Relaxed surfaces of LaMoN3 (Cm)

Miller indices refer to the conventional cell with roughly a = 5.5 Å, b = 5.5 Å, c = 4.5 Å, beta = 92.0°. A slab's termination, or an adsorbate's site, needn't be the most stable one. Unless it was free, the lattice is the bulk crystal's, which may come from another functional.

A (110) slab (8 La, 8 Mo and 24 N atoms), relaxed in r2SCAN with the first 14 atoms held:
40
Lattice="3.8952 0 0 -0.2188 9.0447 0 0 0 31.3415" pbc="T T F"
La 3.886 0.104 13.707
La 3.776 4.626 13.707
N 1.788 3.047 13.759
N 1.678 7.569 13.759
Mo 1.932 2.597 15.608
Mo 1.822 7.12 15.608
N 1.918 0.831 15.664
N 3.77 3.095 15.733
N 1.809 5.353 15.664
N 3.661 7.617 15.733
La 0.005 0.198 17.601
La -0.105 4.721 17.601
N 1.802 3.142 17.653
N 1.692 7.664 17.653
N 3.808 3.238 7.794
Mo 1.887 2.662 8.131
N 1.896 0.946 8.386
La 3.642 8.908 9.716
N 1.86 3.366 9.825
N 1.597 7.238 9.849
La -0.07 4.785 9.917
N 1.854 0.855 11.686
N 3.78 3.083 11.735
Mo 1.818 7.016 11.725
Mo 1.85 2.607 11.818
N 3.631 7.571 11.788
N 1.807 5.249 11.905
N 1.941 0.82 19.434
Mo 1.84 7.244 19.515
Mo 1.949 2.589 19.604
N 3.77 3.147 19.567
N 1.804 5.488 19.669
N 3.684 7.734 19.658
La 0.057 0.409 21.44
N 1.723 2.824 21.494
N 1.761 8.027 21.538
La 3.768 4.514 21.615
N 1.8 5.595 22.95
Mo 1.788 7.311 23.217
N -0.181 7.879 23.569

A (010) slab (6 La, 6 Mo and 18 N atoms), relaxed in r2SCAN:
30
Lattice="4.5237 0 0 0.1884 5.4953 0 0 0 32.2352" pbc="T T F"
N 2.972 4.273 8.214
La 0.292 3.04 9.211
Mo 2.612 5.451 9.505
N 0.604 0.054 9.6
N 2.888 1.859 10.173
N 3.003 4.455 11.002
Mo 2.556 2.652 11.897
N 0.767 2.751 11.908
La 0.433 5.462 12.086
N 2.942 1.312 13.175
N 3.065 4.049 13.502
La 0.157 2.698 14.736
Mo 2.667 5.365 14.775
N 0.889 5.459 14.785
N 3.022 1.495 15.961
N 3.116 4.243 16.274
Mo 2.573 2.617 17.461
N 0.795 2.712 17.451
La 0.251 5.446 17.499
N 2.971 1.302 18.733
N 3.036 4.059 19.06
La 0.339 2.714 20.149
N 0.673 0.003 20.327
Mo 2.65 5.399 20.338
N 2.908 1.707 21.233
N 2.983 4.607 22.062
N 0.698 2.802 22.635
Mo 2.517 2.704 22.73
La 0.198 0.292 23.024
N 2.878 1.526 24.021

A (11-2) slab (6 La, 6 Mo and 18 N atoms), relaxed in r2SCAN with the first 12 atoms held:
30
Lattice="3.8952 0 0 -0.1379 8.9124 0 0 0 27.5316" pbc="T T F"
N 1.781 4.182 11.772
N 3.618 8.58 11.808
La 3.762 2.183 12.161
N 1.65 6.925 12.782
Mo 1.794 5.091 13.288
N 1.795 0.826 13.748
N 3.632 5.223 13.784
La 3.638 7.738 14.136
N 1.664 3.568 14.758
Mo 1.808 1.734 15.264
N 1.671 6.381 15.724
N 3.646 1.866 15.76
N 1.846 1.803 8.016
La 3.823 0.575 8.888
N 1.818 4.786 8.871
Mo 1.849 3.039 9.33
N 3.761 2.974 9.839
N 1.729 7.6 9.76
La 3.787 5.562 10.118
N 1.774 1.315 10.791
Mo 1.778 8.392 11.372
La 3.647 4.406 16.188
N 1.64 0.201 16.766
Mo 1.717 7.245 17.285
N 1.673 2.846 17.608
N 3.459 7.458 17.827
La 3.627 1.147 18.016
N 1.473 5.497 18.433
Mo 1.544 3.864 19.096
N 3.653 3.357 19.623

A (22-1) slab (6 La, 6 Mo and 18 N atoms), relaxed in r2SCAN with the first 12 atoms held:
30
Lattice="3.8952 0 0 -0.2331 9.7605 0 0 0 26.4909" pbc="T T F"
N 1.773 2.677 11.428
N 3.632 7.547 11.454
La 3.762 4.146 12.011
N 1.671 9.645 12.292
Mo 1.917 1.527 12.945
N 1.664 6.824 13.233
N 3.756 1.933 13.258
La 3.653 8.293 13.815
N 1.795 4.032 14.096
Mo 1.808 5.674 14.749
N 1.788 1.21 15.037
N 3.646 6.08 15.062
N 1.813 4.185 7.918
La -0.117 5.361 8.487
N 1.851 1.219 8.827
Mo 1.841 2.908 9.31
N 1.638 8.07 9.455
N 3.75 3.348 9.705
La 3.617 9.672 9.886
N 1.75 5.425 10.566
Mo 1.758 7.137 11.028
La 3.762 2.762 15.603
N 1.659 8.278 16.045
Mo 1.798 0.233 16.559
N 1.703 5.629 16.929
N 3.845 0.363 17.129
La 3.645 7.001 17.28
N 1.817 2.856 17.396
Mo 1.785 4.369 18.253
N 3.635 4.793 18.787
